Relaxed structures: Fm-3m NaI(110) on P21/m ZrSe3(001)

2 cells of NaI(110) on 3 of ZrSe3(001), with [001] along [1-10]; the film is strained by +4.0% and +2.1% in the plane and −2.0% along its normal. The learned potential PET-MAD placed the film on the substrate, for up to three pairs of terminations. DFT then relaxed up to 6 Å on each side of the interface, with the rest of the substrate held and the rest of the film rigid, and the same atoms of each slab alone.

The interface (16 I, 16 Na, 54 Se and 18 Zr atoms), relaxed in r2SCAN+rVV10:
104
Lattice="3.761 5.4177 0 -7.522 5.4177 0 0 0 57.6" pbc="T T F"
Se -2.828 2.155 6.932
Se 0.933 2.155 6.932
Se -6.58 5.232 6.907
Se -2.819 5.232 6.907
Se 0.942 5.232 6.907
Se -2.828 7.573 6.932
Zr -0.943 0.978 8.553
Zr -4.704 6.396 8.553
Zr -0.943 6.396 8.553
Se -4.701 3.69 9.54
Se -0.94 3.69 9.54
Se -4.701 9.107 9.54
Se -6.583 6.395 10.535
Se -2.822 6.395 10.535
Se 0.939 6.395 10.535
Zr -2.821 3.688 11.521
Zr 0.94 3.688 11.521
Zr -2.821 9.106 11.521
Se -0.94 2.49 13.126
Se -4.701 7.908 13.126
Se -0.94 7.907 13.126
Se -4.701 4.844 13.183
Se -0.94 4.844 13.183
Se 2.821 4.844 13.183
Se -2.821 3.41 16.42
Se 0.94 3.41 16.42
Se -6.582 6.474 16.362
Se -2.821 6.474 16.362
Se 0.94 6.474 16.362
Se -2.821 8.828 16.42
Zr -0.94 2.211 18.024
Zr -4.701 7.629 18.024
Zr -0.94 7.629 18.024
Se -4.701 4.924 18.997
Se -0.94 4.924 18.997
Se 2.821 4.924 18.997
Se -2.821 2.209 20.012
Se 0.94 2.209 20.012
Se -2.821 7.627 20.012
Zr -6.582 4.922 20.985
Zr -2.821 4.922 20.985
Zr 0.94 4.922 20.985
Se -4.701 3.724 22.59
Se -0.94 3.724 22.59
Se -4.701 6.078 22.647
Se -0.94 6.078 22.647
Se 2.821 6.078 22.647
Se -4.701 9.141 22.59
Se -2.821 2.29 25.826
Se 0.94 2.29 25.826
Se -2.821 7.708 25.826
Se -2.821 4.644 25.884
Se 0.94 4.644 25.884
Se -2.821 10.062 25.884
Zr -4.701 3.445 27.488
Zr -0.94 3.445 27.488
Zr -4.701 8.863 27.488
Se -0.94 0.739 28.448
Se -0.943 6.147 28.457
Se -4.698 6.165 28.458
Se -2.817 3.446 29.473
Se 0.94 3.444 29.477
Se -2.825 8.86 29.473
Zr -6.587 6.149 30.439
Zr -2.821 6.155 30.445
Zr 0.945 6.16 30.439
Se -0.923 1.905 32.049
Se -4.697 4.958 32.023
Se 2.803 4.979 32.038
Se -0.945 7.347 32.027
Se -0.939 4.995 32.139
Se -4.703 7.309 32.144
I -2.835 2.072 35.311
I -2.853 10.144 35.305
Na -0.955 4.774 35.376
Na -4.737 7.45 35.376
I 0.912 3.398 37.418
I -2.849 6.107 37.422
Na 2.796 6.104 37.401
Na -0.968 8.815 37.414
Na -0.973 4.744 39.683
Na -4.729 7.462 39.683
I 0.91 7.455 39.672
I -2.849 10.171 39.671
I 0.911 3.395 41.878
I -2.85 6.104 41.878
Na 2.792 6.104 41.878
Na -0.969 8.813 41.878
Na -0.969 4.75 44.09
Na -4.73 7.458 44.09
I 0.911 7.458 44.09
I -2.85 10.167 44.09
I 0.911 3.395 46.301
I -2.85 6.104 46.301
Na 2.792 6.104 46.301
Na -0.969 8.813 46.301
I 0.913 7.462 48.493
I -2.849 10.171 48.493
Na -0.964 4.756 48.614
Na -4.725 7.465 48.614
Na 2.793 6.109 50.484
Na -0.968 8.818 50.484
I 0.911 3.4 50.731
I -2.85 6.109 50.731

The strained slab of Fm-3m NaI(110) alone (16 I and 16 Na atoms), relaxed in r2SCAN+rVV10:
32
Lattice="3.761 5.4177 0 -7.522 5.4177 0 0 0 28.8" pbc="T T F"
I 0.909 7.462 6.662
I -2.852 10.171 6.662
Na -0.973 4.751 6.923
Na -4.734 7.46 6.923
Na 2.792 6.106 8.771
Na -0.969 8.815 8.771
I 0.911 3.4 8.914
I -2.85 6.109 8.914
Na -0.972 4.749 11.125
Na -4.733 7.457 11.125
I 0.91 7.459 11.084
I -2.85 10.168 11.084
I 0.91 3.393 13.286
I -2.851 6.102 13.286
Na 2.791 6.102 13.286
Na -0.97 8.811 13.286
Na -0.97 4.747 15.497
Na -4.731 7.456 15.497
I 0.91 7.456 15.497
I -2.851 10.165 15.497
I 0.91 3.393 17.709
I -2.851 6.102 17.709
Na 2.791 6.102 17.709
Na -0.97 8.811 17.709
I 0.911 7.46 19.901
I -2.85 10.169 19.901
Na -0.965 4.754 20.022
Na -4.726 7.463 20.022
Na 2.792 6.107 21.892
Na -0.969 8.816 21.892
I 0.91 3.398 22.139
I -2.851 6.106 22.139
